Relaxed structures: Im-3m Mo(110) on P-62m NaO(10-10)

4 cells of Mo(110) on 1 of NaO(10-10), with [1-10] along [0001]; the film is strained by −1.2% and −3.0% in the plane and +1.5% along its normal. The learned potential PET-MAD placed the film on the substrate, for up to three pairs of terminations. DFT then relaxed up to 6 Å on each side of the interface, with the rest of the substrate held and the rest of the film rigid, and the same atoms of each slab alone.

The interface (Mo24Na24O24), relaxed in r2SCAN+rVV10:
72
Lattice="4.4 0 0 0 6.1055 0 0 0 46.08" pbc="T T F"
Na 2.2 4.462 6.626
O 0.749 6.067 6.826
O 3.641 6.073 6.84
Na 4.399 2.004 6.871
O 1.435 3.062 8.394
O 2.958 3.068 8.389
Na 2.196 0.82 8.473
Na 4.399 4.878 8.554
Na 4.399 2.133 10.057
O 0.767 0.012 10.274
O 3.633 0.009 10.277
Na 2.2 4.172 10.418
Na 2.2 1.117 11.84
O 0.772 3.053 12.012
O 3.628 3.053 12.012
Na 0 5.189 12.188
O 1.438 0 13.774
O 2.962 0 13.774
Na 0 1.832 13.774
Na 2.2 3.872 13.774
Na 0 5.189 15.361
O 0.772 3.053 15.537
O 3.628 3.053 15.537
Na 2.2 1.117 15.709
Na 2.2 4.17 17.128
O 0.772 0 17.299
O 3.628 0 17.299
Na 0 2.137 17.475
Na 2.2 0.819 19.062
O 1.438 3.053 19.062
O 2.962 3.053 19.062
Na 0 4.885 19.062
Na 0 2.137 20.649
O 0.772 0 20.824
O 3.628 0 20.824
Na 2.2 4.17 20.997
Na 2.197 1.062 22.29
O 1.094 3.009 22.644
O 3.301 3.011 22.635
Na 0 4.969 22.639
Na 4.388 1.627 23.889
Na 2.203 3.944 24.273
O 1.442 6.056 24.305
O 2.957 6.053 24.333
Na 2.148 1.337 25.923
Na 0.037 5.172 25.853
O 2.031 3.432 27.121
O 4.231 1.807 27.176
Mo 0.482 3.398 28.475
Mo 2.652 4.933 28.497
Mo 0.468 0.36 28.556
Mo 2.699 1.918 28.57
Mo 0.423 1.897 30.748
Mo 2.617 3.43 30.729
Mo 2.632 0.363 30.792
Mo 0.431 4.952 30.772
Mo 0.405 0.365 33.044
Mo 2.608 1.896 33.015
Mo 0.407 3.423 33.009
Mo 2.604 4.954 33.041
Mo 2.618 0.371 35.279
Mo 0.417 1.897 35.279
Mo 2.618 3.424 35.279
Mo 0.417 4.95 35.279
Mo 0.418 0.368 37.534
Mo 2.618 1.894 37.534
Mo 0.418 3.421 37.534
Mo 2.618 4.947 37.534
Mo 2.616 0.369 39.714
Mo 0.416 1.895 39.714
Mo 2.616 3.422 39.714
Mo 0.416 4.948 39.714

The strained slab of Im-3m Mo(110) alone (Mo24), relaxed in r2SCAN+rVV10:
24
Lattice="4.4 0 0 0 6.1055 0 0 0 25.6" pbc="T T F"
Mo 0.436 0.552 7.238
Mo 2.635 2.079 7.238
Mo 0.436 3.606 7.238
Mo 2.635 5.132 7.237
Mo 2.635 0.553 9.407
Mo 0.435 2.08 9.407
Mo 2.635 3.606 9.407
Mo 0.435 5.132 9.407
Mo 0.436 0.553 11.671
Mo 2.635 2.08 11.671
Mo 0.436 3.606 11.672
Mo 2.636 5.132 11.672
Mo 2.636 0.554 13.923
Mo 0.436 2.08 13.923
Mo 2.636 3.607 13.923
Mo 0.436 5.133 13.923
Mo 0.436 0.551 16.178
Mo 2.636 2.077 16.178
Mo 0.436 3.604 16.178
Mo 2.636 5.13 16.178
Mo 2.635 0.552 18.358
Mo 0.435 2.079 18.358
Mo 2.635 3.605 18.358
Mo 0.435 5.131 18.358
